Relaxed structures from a DFT study of P at the coincidence interface of Rh(111) with Si-terminated 3C-SiC(111)

They can include metastable forms and reference structures, such as a clean host or a free molecule. Learned potentials proposed many of the starting structures, and made any amorphous part.

A periodic cell (PRh107), relaxed in r2SCAN:
108
Lattice="11.4019 0 0 0 11.4019 0 0 0 11.4019" pbc="T T T"
Rh 0.006 -0.001 0.001
Rh 3.798 0 0.001
Rh 1.898 1.902 0.001
Rh 5.707 1.883 0.002
Rh 9.483 1.888 0.001
Rh 0.005 3.807 0.001
Rh 3.8 3.8 0
Rh 7.593 3.801 0.001
Rh 1.909 5.701 -0.001
Rh 5.699 5.701 0
Rh 9.499 5.7 0.001
Rh 0.004 7.594 0.001
Rh 3.8 7.602 0
Rh 7.593 7.6 0.001
Rh 1.896 9.5 0
Rh 5.706 9.518 0.002
Rh 9.483 9.513 0.002
Rh 1.897 0 1.901
Rh 5.706 -0.001 1.886
Rh 9.481 0 1.889
Rh 3.801 1.902 1.902
Rh 7.588 1.881 1.883
Rh 11.399 1.902 1.902
Rh 1.898 3.801 1.903
Rh 5.698 3.798 1.903
Rh 9.501 3.796 1.899
Rh 3.799 5.7 1.904
Rh 7.6 5.701 1.901
Rh 11.4 5.701 1.901
Rh 1.898 7.6 1.902
Rh 5.698 7.603 1.903
Rh 9.501 7.604 1.9
Rh 3.8 9.5 1.902
Rh 7.588 9.52 1.883
Rh 11.399 9.5 1.902
Rh 0.003 0.001 3.805
Rh 3.799 0 3.8
Rh 7.593 0 3.803
Rh 1.898 1.902 3.801
Rh 5.698 1.903 3.799
Rh 9.499 1.899 3.797
Rh 3.8 3.8 3.8
Rh 7.6 3.802 3.802
Rh 11.397 3.798 3.8
Rh 1.897 5.7 3.802
Rh 5.697 5.701 3.801
Rh 9.501 5.7 3.8
Rh 3.8 7.602 3.8
Rh 7.601 7.6 3.801
Rh 11.397 7.603 3.8
Rh 1.897 9.499 3.801
Rh 5.699 9.499 3.799
Rh 9.5 9.503 3.797
Rh 1.909 0 5.7
Rh 5.698 0 5.701
Rh 9.499 0 5.701
Rh 3.799 1.903 5.701
Rh 7.6 1.901 5.701
Rh 11.399 1.9 5.702
Rh 1.897 3.801 5.701
Rh 5.698 3.801 5.701
Rh 9.501 3.799 5.701
Rh 3.797 5.701 5.702
Rh 7.602 5.701 5.7
Rh 11.399 5.7 5.701
Rh 1.897 7.6 5.701
Rh 5.697 7.6 5.702
Rh 9.501 7.603 5.701
Rh 3.799 9.499 5.701
Rh 7.599 9.5 5.701
Rh 11.399 9.501 5.701
Rh 0.007 0 7.593
Rh 3.8 -0.001 7.604
Rh 7.593 0 7.599
Rh 1.898 1.902 7.601
Rh 5.699 1.902 7.604
Rh 9.5 1.899 7.605
Rh 3.8 3.799 7.602
Rh 7.599 3.802 7.601
Rh 11.397 3.799 7.603
Rh 1.897 5.701 7.6
Rh 5.698 5.701 7.6
Rh 9.501 5.7 7.604
Rh 3.8 7.602 7.602
Rh 7.6 7.6 7.601
Rh 11.397 7.602 7.603
Rh 1.897 9.5 7.601
Rh 5.699 9.499 7.604
Rh 9.501 9.502 7.604
Rh 1.897 0 9.502
Rh 5.705 -0.001 9.518
Rh 9.487 0 9.51
Rh 3.8 1.902 9.5
Rh 7.59 1.879 9.522
Rh 11.4 1.902 9.5
Rh 1.897 3.801 9.5
Rh 5.698 3.798 9.499
Rh 9.5 3.796 9.503
Rh 3.799 5.701 9.499
Rh 7.599 5.701 9.502
Rh 11.398 5.701 9.501
Rh 1.897 7.6 9.499
Rh 5.699 7.604 9.5
Rh 9.5 7.604 9.503
Rh 3.8 9.499 9.5
Rh 7.59 9.522 9.523
Rh 11.399 9.5 9.501
P 7.814 0.002 11.373

A periodic cell (PRh108), relaxed in r2SCAN:
109
Lattice="11.4019 0 0 0 11.4019 0 0 0 11.4019" pbc="T T T"
Rh 2.142 1.891 0.001
Rh 5.694 1.891 0.001
Rh 9.246 1.892 0
P 11.395 1.891 0.001
Rh 3.824 3.833 0.001
Rh 7.564 3.833 0.001
Rh 11.394 4.04 0.001
Rh 1.934 5.722 0
Rh 5.694 5.7 0.001
Rh 9.454 5.723 0.001
Rh 3.801 7.592 0
Rh 7.587 7.593 0.001
Rh 11.395 7.593 0.001
Rh 1.934 9.462 0
Rh 5.694 9.485 0.001
Rh 9.454 9.463 0.001
Rh 11.395 11.145 0.001
Rh 3.824 11.352 0.001
Rh 7.564 11.352 0.001
Rh 3.825 1.891 1.941
Rh 7.564 1.891 1.942
Rh 1.917 3.815 1.924
Rh 5.694 3.801 1.91
Rh 9.471 3.815 1.925
Rh 3.803 5.701 1.908
Rh 7.585 5.702 1.909
Rh 11.394 5.722 1.941
Rh 1.902 7.592 1.91
Rh 5.694 7.592 1.902
Rh 9.486 7.593 1.909
Rh 3.803 9.482 1.908
Rh 7.585 9.483 1.909
Rh 11.395 9.462 1.942
Rh 1.917 11.37 1.925
Rh 5.694 11.385 1.91
Rh 9.471 11.37 1.924
Rh 11.395 1.891 2.149
Rh 1.933 1.891 3.832
Rh 5.694 1.891 3.809
Rh 9.454 1.892 3.831
Rh 3.803 3.799 3.811
Rh 7.585 3.799 3.812
Rh 11.395 3.833 3.832
Rh 1.9 5.701 3.811
Rh 5.694 5.696 3.805
Rh 9.486 5.702 3.812
Rh 3.798 7.592 3.805
Rh 7.59 7.593 3.805
Rh 11.395 7.592 3.809
Rh 1.9 9.483 3.811
Rh 5.694 9.489 3.805
Rh 9.487 9.483 3.811
Rh 3.803 11.386 3.811
Rh 7.584 11.386 3.811
Rh 11.395 11.352 3.832
Rh 3.801 1.892 5.701
Rh 7.587 1.891 5.702
Rh 11.395 1.891 5.702
Rh 1.902 3.8 5.702
Rh 5.694 3.794 5.702
Rh 9.486 3.8 5.702
Rh 3.797 5.696 5.702
Rh 7.591 5.696 5.702
Rh 11.395 5.699 5.701
Rh 1.894 7.591 5.702
Rh 5.694 7.592 5.702
Rh 9.493 7.593 5.701
Rh 3.797 9.489 5.701
Rh 7.591 9.489 5.701
Rh 11.394 9.486 5.702
Rh 1.902 11.385 5.701
Rh 5.694 11.391 5.701
Rh 9.486 11.384 5.702
Rh 1.934 1.891 7.572
Rh 5.694 1.892 7.594
Rh 9.454 1.892 7.571
Rh 3.803 3.799 7.592
Rh 7.585 3.799 7.592
Rh 11.395 3.832 7.571
Rh 1.901 5.702 7.592
Rh 5.694 5.696 7.598
Rh 9.488 5.702 7.592
Rh 3.798 7.592 7.598
Rh 7.59 7.593 7.598
Rh 11.395 7.593 7.594
Rh 1.901 9.482 7.591
Rh 5.694 9.489 7.598
Rh 9.488 9.483 7.592
Rh 3.803 11.385 7.591
Rh 7.584 11.386 7.592
Rh 11.395 11.352 7.571
Rh 11.394 1.892 9.254
Rh 3.823 1.891 9.461
Rh 7.563 1.892 9.462
Rh 1.917 3.815 9.479
Rh 5.694 3.8 9.493
Rh 9.471 3.815 9.478
Rh 3.803 5.702 9.494
Rh 7.585 5.702 9.495
Rh 11.395 5.723 9.462
Rh 1.902 7.592 9.494
Rh 5.694 7.593 9.502
Rh 9.486 7.593 9.493
Rh 3.803 9.483 9.494
Rh 7.585 9.483 9.495
Rh 11.395 9.463 9.462
Rh 1.917 11.37 9.478
Rh 5.694 11.384 9.493
Rh 9.471 11.37 9.479

A periodic cell (C36PRh83Si36), relaxed in r2SCAN with the first 30 atoms held:
156
Lattice="8.0618 4.6545 0 -8.0618 4.6545 0 0 0 25.4217" pbc="T T T"
Si -5.378 3.107 21.382
Si -0.003 3.106 21.382
Si 5.372 3.107 21.382
Si -2.696 4.651 21.382
Si 2.679 4.651 21.382
Si 8.053 4.651 21.382
Si -5.375 6.2 21.382
Si 0 6.201 21.382
Si 5.374 6.201 21.382
C -4.483 4.653 21.872
C 0.892 4.653 21.872
C 6.267 4.653 21.872
C 0.892 1.55 22.005
C -1.796 3.102 22.023
C 3.579 3.101 22.023
C -1.795 6.204 22.005
C 3.579 6.204 22.005
C 0.892 7.756 22.023
Rh -3.145 2.312 23.864
Rh -0.437 2.327 23.864
Rh 2.23 2.311 23.864
Rh -7.18 4.664 23.864
Rh -4.483 4.653 23.932
Rh -1.805 4.665 23.864
Rh 0.892 4.653 23.932
Rh 3.57 4.665 23.864
Rh 6.267 4.653 23.932
Rh -3.124 6.982 23.864
Rh -0.458 6.966 23.864
Rh 2.251 6.982 23.864
Rh 0.891 1.552 0.591
Rh -1.796 6.207 0.592
Rh 3.579 6.207 0.592
Rh -1.8 1.565 0.651
Rh -5.836 3.868 0.653
Rh -3.124 3.877 0.652
Rh -0.461 3.869 0.651
Rh 2.249 3.876 0.651
Rh 4.912 3.868 0.652
Rh -4.488 6.219 0.652
Rh 0.888 6.218 0.651
Rh -0.437 8.53 0.652
Rh -0.452 0.776 2.813
Rh -4.481 3.103 2.812
Rh -1.797 3.103 2.845
Rh 0.89 3.102 2.813
Rh 3.58 3.103 2.845
Rh -5.829 5.43 2.813
Rh -3.139 5.434 2.813
Rh -0.453 5.433 2.815
Rh 2.238 5.431 2.815
Rh 4.923 5.432 2.812
Rh -1.796 7.759 2.812
Rh 0.892 7.759 2.845
Rh -3.139 2.331 5.013
Rh -0.455 2.324 5.013
Rh 2.233 2.331 5.009
Rh -7.169 4.656 5.014
Rh -4.483 4.656 5.015
Rh -1.793 4.658 5.009
Rh 0.891 4.656 5.01
Rh 3.585 4.657 5.013
Rh 6.265 4.656 5.022
Rh -3.141 6.983 5.014
Rh -0.455 6.989 5.013
Rh 2.235 6.981 5.01
Rh -1.786 1.546 7.218
Rh 0.89 1.531 7.19
Rh -5.826 3.883 7.2
Rh -3.141 3.883 7.199
Rh -0.459 3.884 7.183
Rh 2.236 3.875 7.182
Rh 4.924 3.895 7.219
Rh -4.483 6.208 7.199
Rh -1.816 6.222 7.19
Rh 0.897 6.214 7.183
Rh 3.6 6.22 7.191
Rh -0.465 8.533 7.219
Rh 0.904 3.1 9.344
Rh -0.465 5.425 9.347
Rh 2.234 5.447 9.346
Rh -0.469 0.786 9.445
Rh -4.472 3.12 9.389
Rh -1.804 3.094 9.372
Rh 3.592 3.106 9.373
Rh -5.821 5.417 9.392
Rh -3.158 5.436 9.39
Rh 4.924 5.416 9.445
Rh -1.783 7.771 9.443
Rh 0.884 7.774 9.372
P 0.891 4.658 11.173
Rh -3.11 2.305 11.584
Rh 2.267 2.263 11.571
Rh -0.344 2.555 11.611
Rh -7.209 4.647 11.583
Rh 3.332 4.64 11.613
Rh -1.873 4.666 11.569
Rh -0.313 6.782 11.614
Rh -3.129 7.024 11.583
Rh 2.28 7.048 11.569
Rh -4.483 4.659 11.683
Rh 6.266 4.658 11.769
Si -2.719 1.602 13.807
Si 2.658 1.595 13.809
Si -8.008 4.653 13.807
Si -2.642 4.654 13.809
Si -2.721 7.708 13.808
Si 2.659 7.714 13.809
Si -0.021 3.068 13.867
Si 2.722 4.656 13.867
Si -0.025 6.238 13.867
C 6.266 4.654 14.344
C -4.483 4.654 14.365
C 0.892 4.654 14.418
C 0.894 1.547 14.515
C -1.799 3.103 14.516
C 3.58 3.099 14.516
C -1.801 6.206 14.516
C 3.582 6.21 14.516
C 0.894 7.759 14.516
Si -4.483 4.654 16.326
Si 0.892 4.654 16.338
Si 6.266 4.654 16.317
Si 0.895 1.549 16.38
Si -1.798 3.104 16.38
Si 3.578 3.099 16.381
Si -1.799 6.203 16.38
Si 3.579 6.209 16.38
Si 0.895 7.758 16.381
C -0.906 1.539 16.971
C -3.594 3.114 16.979
C 1.783 3.109 16.984
C -6.261 4.654 16.979
C -0.892 4.654 16.984
C 4.488 4.654 16.971
C -3.594 6.193 16.979
C 1.784 6.198 16.984
C -0.907 7.768 16.971
Si -0.904 1.542 18.865
Si -3.592 3.11 18.869
Si 1.784 3.107 18.869
Si -6.265 4.653 18.869
Si -0.894 4.654 18.869
Si 4.484 4.654 18.865
Si -3.592 6.196 18.869
Si 1.785 6.199 18.869
Si -0.905 7.764 18.865
C -2.698 1.563 19.478
C 2.677 1.562 19.482
C -0.013 3.089 19.479
C -8.052 4.652 19.478
C -2.678 4.652 19.482
C 2.699 4.652 19.479
C -0.011 6.218 19.479
C -2.699 7.744 19.478
C 2.676 7.745 19.482

A periodic cell (C36PRh83Si36), relaxed in r2SCAN with the first 30 atoms held:
156
Lattice="8.0618 4.6545 0 -8.0618 4.6545 0 0 0 25.4217" pbc="T T T"
Si -5.378 3.107 21.382
Si -0.003 3.106 21.382
Si 5.372 3.107 21.382
Si -2.696 4.651 21.382
Si 2.679 4.651 21.382
Si 8.053 4.651 21.382
Si -5.375 6.2 21.382
Si 0 6.201 21.382
Si 5.374 6.201 21.382
C -4.483 4.653 21.872
C 0.892 4.653 21.872
C 6.267 4.653 21.872
C 0.892 1.55 22.005
C -1.796 3.102 22.023
C 3.579 3.101 22.023
C -1.795 6.204 22.005
C 3.579 6.204 22.005
C 0.892 7.756 22.023
Rh -3.145 2.312 23.864
Rh -0.437 2.327 23.864
Rh 2.23 2.311 23.864
Rh -7.18 4.664 23.864
Rh -4.483 4.653 23.932
Rh -1.805 4.665 23.864
Rh 0.892 4.653 23.932
Rh 3.57 4.665 23.864
Rh 6.267 4.653 23.932
Rh -3.124 6.982 23.864
Rh -0.458 6.966 23.864
Rh 2.251 6.982 23.864
Rh 0.889 1.557 0.595
Rh -1.8 6.212 0.594
Rh 3.576 6.211 0.595
Rh -1.803 1.569 0.655
Rh -5.84 3.874 0.654
Rh -3.127 3.881 0.656
Rh -0.465 3.873 0.656
Rh 2.246 3.88 0.657
Rh 4.909 3.873 0.657
Rh -4.49 6.223 0.655
Rh 0.884 6.223 0.655
Rh -0.441 8.536 0.657
Rh -0.458 0.786 2.824
Rh -4.49 3.111 2.816
Rh -1.801 3.112 2.85
Rh 0.886 3.111 2.821
Rh -5.834 5.442 2.823
Rh -3.143 5.44 2.823
Rh -0.46 5.441 2.819
Rh 2.23 5.443 2.826
Rh 4.914 5.441 2.819
Rh -1.802 7.766 2.819
Rh 0.885 7.767 2.848
Rh 3.572 3.113 2.851
Rh -3.151 2.344 5.019
Rh -0.46 2.34 5.026
Rh 2.225 2.345 5.027
Rh -7.176 4.676 5.023
Rh -4.492 4.67 5.026
Rh -1.805 4.673 5.019
Rh 0.882 4.667 5.024
Rh 3.571 4.674 5.03
Rh 6.26 4.673 5.018
Rh -3.151 6.995 5.022
Rh -0.466 6.996 5.025
Rh 2.224 6.994 5.019
Rh -1.8 1.573 7.214
Rh 0.883 1.567 7.239
Rh -5.841 3.896 7.193
Rh -3.159 3.891 7.208
Rh -0.473 3.91 7.202
Rh 2.216 3.89 7.207
Rh 4.924 3.913 7.189
Rh -4.49 6.219 7.215
Rh -1.805 6.227 7.227
Rh 0.89 6.215 7.212
Rh 3.569 6.219 7.231
Rh -0.459 8.55 7.204
Rh -0.498 0.785 9.408
Rh -4.5 3.139 9.401
Rh -1.813 3.132 9.385
Rh 0.869 3.138 9.424
Rh 3.583 3.123 9.369
Rh -3.15 5.433 9.405
Rh -0.463 5.452 9.417
Rh 2.21 5.465 9.418
Rh 4.912 5.452 9.419
Rh -1.804 7.801 9.387
Rh 0.889 7.772 9.364
Rh -5.806 5.438 9.464
P 2.26 2.45 11.204
Rh -3.158 2.353 11.591
Rh -0.426 2.362 11.596
Rh -7.301 4.643 11.567
Rh 3.482 4.625 11.6
Rh -1.893 4.672 11.586
Rh -3.084 7.047 11.553
Rh -0.457 6.989 11.595
Rh 2.246 7.089 11.581
Rh 6.205 4.712 11.695
Rh 0.848 4.694 11.755
Rh -4.74 5.041 11.964
Si -2.715 1.588 13.794
Si -0.045 3.062 13.812
Si -8.02 4.635 13.795
Si -2.621 4.643 13.816
Si 2.737 4.664 13.822
Si -0.034 6.255 13.802
Si -2.702 7.702 13.786
Si 2.659 7.689 13.812
Si -5.372 6.185 13.927
C -4.452 4.603 14.404
C 6.267 4.645 14.364
C 0.892 4.65 14.354
C 0.906 1.548 14.473
C -1.791 3.088 14.514
C 3.573 3.082 14.475
C -1.793 6.2 14.51
C 3.587 6.192 14.516
C 0.895 7.752 14.51
Si -4.472 4.637 16.348
Si 6.268 4.645 16.315
Si 0.892 4.651 16.319
Si 0.895 1.546 16.361
Si -1.792 3.094 16.374
Si 3.581 3.094 16.362
Si -1.792 6.201 16.371
Si 3.582 6.197 16.375
Si 0.893 7.75 16.371
C -0.899 1.532 16.964
C -3.586 3.098 16.982
C 1.783 3.107 16.962
C -6.26 4.649 16.968
C -0.886 4.648 16.97
C 4.488 4.642 16.965
C -3.59 6.19 16.971
C 1.784 6.189 16.971
C -0.903 7.761 16.972
Si -0.9 1.537 18.861
Si -3.588 3.102 18.871
Si 1.785 3.105 18.861
Si 4.484 4.646 18.861
Si -6.266 4.651 18.864
Si -0.889 4.65 18.864
Si -3.589 6.195 18.866
Si 1.784 6.193 18.864
Si -0.903 7.76 18.864
C -2.694 1.556 19.474
C 2.678 1.56 19.474
C -0.01 3.086 19.474
C -8.05 4.649 19.476
C -2.675 4.649 19.476
C 2.699 4.648 19.474
C -0.009 6.214 19.476
C -2.697 7.741 19.477
C 2.676 7.741 19.476

A periodic cell (C36PRh83Si36), relaxed in r2SCAN with the first 30 atoms held:
156
Lattice="8.0618 4.6545 0 -8.0618 4.6545 0 0 0 25.4217" pbc="T T T"
Si -5.378 3.107 21.382
Si -0.003 3.106 21.382
Si 5.372 3.107 21.382
Si -2.696 4.651 21.382
Si 2.679 4.651 21.382
Si 8.053 4.651 21.382
Si -5.375 6.2 21.382
Si 0 6.201 21.382
Si 5.374 6.201 21.382
C -4.483 4.653 21.872
C 0.892 4.653 21.872
C 6.267 4.653 21.872
C 0.892 1.55 22.005
C -1.796 3.102 22.023
C 3.579 3.101 22.023
C -1.795 6.204 22.005
C 3.579 6.204 22.005
C 0.892 7.756 22.023
Rh -3.145 2.312 23.864
Rh -0.437 2.327 23.864
Rh 2.23 2.311 23.864
Rh -7.18 4.664 23.864
Rh -4.483 4.653 23.932
Rh -1.805 4.665 23.864
Rh 0.892 4.653 23.932
Rh 3.57 4.665 23.864
Rh 6.267 4.653 23.932
Rh -3.124 6.982 23.864
Rh -0.458 6.966 23.864
Rh 2.251 6.982 23.864
Rh 0.882 1.549 0.595
Rh -1.805 6.204 0.595
Rh 3.57 6.204 0.595
Rh -1.81 1.563 0.658
Rh -5.847 3.867 0.656
Rh -3.133 3.873 0.659
Rh -0.472 3.866 0.658
Rh 2.239 3.874 0.66
Rh 4.904 3.865 0.658
Rh -4.498 6.216 0.657
Rh 0.879 6.215 0.658
Rh -0.449 8.527 0.66
Rh -0.471 0.773 2.821
Rh -4.499 3.098 2.818
Rh 0.874 3.099 2.822
Rh -5.846 5.427 2.824
Rh -3.155 5.426 2.82
Rh -0.471 5.427 2.823
Rh 2.22 5.433 2.834
Rh 4.903 5.427 2.823
Rh -1.817 7.749 2.833
Rh 0.872 7.752 2.849
Rh -1.809 3.097 2.862
Rh 3.56 3.101 2.853
Rh -3.173 2.326 5.024
Rh -0.479 2.32 5.028
Rh 2.205 2.322 5.024
Rh 0.863 4.644 5.027
Rh -7.197 4.654 5.019
Rh -4.512 4.65 5.022
Rh -1.823 4.657 5.026
Rh 3.556 4.65 5.035
Rh 6.239 4.653 5.03
Rh -3.166 6.976 5.026
Rh -0.478 6.979 5.031
Rh 2.209 6.975 5.024
Rh 0.859 1.539 7.236
Rh -1.83 1.555 7.212
Rh -5.874 3.896 7.201
Rh -3.188 3.87 7.208
Rh -0.497 3.884 7.217
Rh 2.19 3.862 7.218
Rh 4.887 3.877 7.225
Rh -4.534 6.185 7.204
Rh -1.826 6.207 7.241
Rh 0.876 6.19 7.209
Rh 3.543 6.204 7.247
Rh -0.492 8.528 7.215
Rh -0.496 0.773 9.388
Rh 3.513 3.049 9.368
Rh -1.834 3.11 9.376
Rh 0.843 3.092 9.395
Rh -4.564 3.181 9.415
Rh -3.176 5.412 9.409
Rh -0.44 5.437 9.416
Rh 2.219 5.409 9.412
Rh 4.908 5.422 9.422
Rh -1.832 7.766 9.418
Rh 0.861 7.76 9.354
P -5.451 5.395 9.972
Rh -7.21 4.665 11.5
Rh -3.145 2.315 11.59
Rh -0.469 2.348 11.577
Rh 2.219 2.338 11.621
Rh -1.819 4.646 11.59
Rh 3.534 4.652 11.578
Rh -3.141 7.016 11.593
Rh -0.464 6.971 11.581
Rh 2.207 6.99 11.581
Rh 0.87 4.669 11.715
Rh 6.251 4.654 11.732
Rh -4.482 4.644 11.951
Si -2.697 1.595 13.796
Si 2.683 1.594 13.828
Si -0.005 3.046 13.798
Si -2.6 4.644 13.827
Si 2.757 4.648 13.805
Si -7.982 4.651 13.774
Si -0.008 6.247 13.795
Si -2.695 7.703 13.804
Si 2.679 7.696 13.813
C 6.292 4.65 14.339
C -4.45 4.641 14.377
C 0.912 4.647 14.352
C 0.913 1.542 14.502
C -1.767 3.09 14.507
C 3.603 3.1 14.508
C -1.77 6.202 14.504
C 3.602 6.196 14.502
C 0.912 7.754 14.491
Si -4.464 4.647 16.323
Si 0.906 4.649 16.315
Si 6.284 4.65 16.31
Si 0.906 1.545 16.365
Si -1.777 3.095 16.37
Si 3.595 3.099 16.371
Si -1.779 6.202 16.368
Si 3.596 6.2 16.367
Si 0.906 7.754 16.36
C -0.89 1.534 16.969
C -3.576 3.106 16.97
C 1.795 3.108 16.967
C -6.247 4.649 16.966
C -0.874 4.65 16.968
C 4.503 4.65 16.967
C -3.577 6.191 16.969
C 1.796 6.192 16.964
C -0.891 7.764 16.964
Si -0.895 1.539 18.862
Si -3.582 3.106 18.863
Si 1.791 3.106 18.861
Si -6.257 4.651 18.86
Si -0.882 4.651 18.862
Si 4.493 4.652 18.861
Si -3.582 6.195 18.862
Si 1.792 6.195 18.859
Si -0.895 7.762 18.86
C -2.689 1.561 19.477
C 2.685 1.561 19.475
C -0.004 3.087 19.476
C -8.043 4.65 19.476
C -2.669 4.65 19.476
C 2.705 4.651 19.474
C -0.003 6.216 19.474
C -2.691 7.742 19.475
C 2.683 7.742 19.475

A periodic cell (C36PRh83Si36), relaxed in r2SCAN with the first 30 atoms held:
156
Lattice="8.0618 4.6545 0 -8.0618 4.6545 0 0 0 25.4217" pbc="T T T"
Si -5.378 3.107 21.382
Si -0.003 3.106 21.382
Si 5.372 3.107 21.382
Si -2.696 4.651 21.382
Si 2.679 4.651 21.382
Si 8.053 4.651 21.382
Si -5.375 6.2 21.382
Si 0 6.201 21.382
Si 5.374 6.201 21.382
C -4.483 4.653 21.872
C 0.892 4.653 21.872
C 6.267 4.653 21.872
C 0.892 1.55 22.005
C -1.796 3.102 22.023
C 3.579 3.101 22.023
C -1.795 6.204 22.005
C 3.579 6.204 22.005
C 0.892 7.756 22.023
Rh -3.145 2.312 23.864
Rh -0.437 2.327 23.864
Rh 2.23 2.311 23.864
Rh -7.18 4.664 23.864
Rh -4.483 4.653 23.932
Rh -1.805 4.665 23.864
Rh 0.892 4.653 23.932
Rh 3.57 4.665 23.864
Rh 6.267 4.653 23.932
Rh -3.124 6.982 23.864
Rh -0.458 6.966 23.864
Rh 2.251 6.982 23.864
Rh 0.894 1.553 0.598
Rh -1.792 6.208 0.598
Rh 3.582 6.208 0.597
Rh -1.796 1.565 0.658
Rh -5.832 3.87 0.661
Rh -3.121 3.878 0.66
Rh -0.457 3.871 0.66
Rh 2.254 3.877 0.659
Rh 4.916 3.87 0.66
Rh -4.483 6.222 0.659
Rh 0.891 6.22 0.659
Rh -0.434 8.533 0.66
Rh -0.449 0.779 2.836
Rh -4.475 3.113 2.835
Rh 0.898 3.105 2.823
Rh -5.822 5.436 2.824
Rh -3.129 5.436 2.824
Rh -0.44 5.433 2.836
Rh 2.245 5.436 2.824
Rh 4.928 5.436 2.824
Rh -1.787 7.759 2.823
Rh -1.788 3.107 2.854
Rh 3.586 3.106 2.86
Rh 0.9 7.761 2.856
Rh -3.128 2.33 5.031
Rh -0.439 2.336 5.032
Rh 2.246 2.337 5.028
Rh -7.155 4.664 5.032
Rh -4.472 4.663 5.03
Rh -1.788 4.664 5.03
Rh 0.904 4.66 5.032
Rh 3.592 4.66 5.029
Rh 6.275 4.662 5.032
Rh -3.13 6.989 5.031
Rh -0.445 6.993 5.032
Rh 2.245 6.981 5.032
Rh -1.77 1.558 7.225
Rh 0.905 1.558 7.239
Rh -5.811 3.89 7.217
Rh -3.135 3.877 7.218
Rh -0.44 3.905 7.22
Rh 2.257 3.868 7.228
Rh 4.913 3.881 7.229
Rh -4.464 6.222 7.227
Rh -1.784 6.211 7.239
Rh 0.91 6.213 7.224
Rh 3.592 6.213 7.235
Rh -0.446 8.544 7.219
Rh -0.457 0.78 9.426
Rh -4.469 3.136 9.406
Rh -1.77 3.132 9.383
Rh 0.919 3.125 9.403
Rh -3.145 5.446 9.402
Rh 2.264 5.397 9.411
Rh 4.941 5.419 9.418
Rh -5.785 5.457 9.394
Rh -0.401 5.454 9.421
Rh -1.81 7.774 9.397
Rh 0.906 7.786 9.38
P 3.655 3.332 9.769
Rh 2.267 2.343 11.553
Rh -3.104 2.359 11.585
Rh -0.427 2.377 11.579
Rh -7.168 4.683 11.581
Rh -1.788 4.682 11.586
Rh -3.101 7.022 11.579
Rh -0.416 7.001 11.581
Rh 2.263 7.041 11.575
Rh -4.465 4.695 11.711
Rh 0.911 4.69 11.744
Rh 3.592 4.747 11.662
Rh 6.297 4.687 11.756
Si -2.727 1.598 13.797
Si 2.657 1.598 13.789
Si -0.04 3.056 13.802
Si 2.718 4.634 13.837
Si -8.016 4.653 13.796
Si -2.645 4.65 13.795
Si -0.041 6.25 13.797
Si -2.734 7.719 13.808
Si 2.652 7.708 13.801
C -4.488 4.65 14.349
C 0.877 4.651 14.36
C 6.26 4.656 14.35
C 0.89 1.551 14.49
C -1.803 3.101 14.499
C 3.57 3.094 14.518
C -1.806 6.208 14.492
C 3.57 6.2 14.498
C 0.885 7.755 14.495
Si -4.487 4.652 16.312
Si 0.884 4.652 16.32
Si 6.263 4.654 16.314
Si 0.89 1.55 16.359
Si -1.801 3.101 16.363
Si 3.574 3.097 16.374
Si -1.802 6.205 16.361
Si 3.575 6.202 16.366
Si 0.887 7.755 16.361
C -0.908 1.54 16.962
C -3.598 3.11 16.964
C 1.775 3.111 16.968
C -6.266 4.652 16.962
C -0.895 4.653 16.965
C 4.484 4.652 16.967
C -3.596 6.191 16.969
C 1.777 6.193 16.965
C -0.91 7.765 16.962
Si -0.906 1.542 18.859
Si -3.594 3.108 18.86
Si 1.779 3.108 18.861
Si -6.268 4.653 18.858
Si -0.895 4.653 18.86
Si 4.482 4.653 18.861
Si -3.593 6.195 18.861
Si 1.781 6.197 18.86
Si -0.907 7.762 18.859
C -2.699 1.562 19.474
C 2.675 1.562 19.474
C -0.015 3.089 19.475
C -8.054 4.652 19.473
C -2.679 4.651 19.475
C 2.695 4.652 19.474
C -0.013 6.217 19.474
C -2.701 7.743 19.474
C 2.673 7.744 19.474
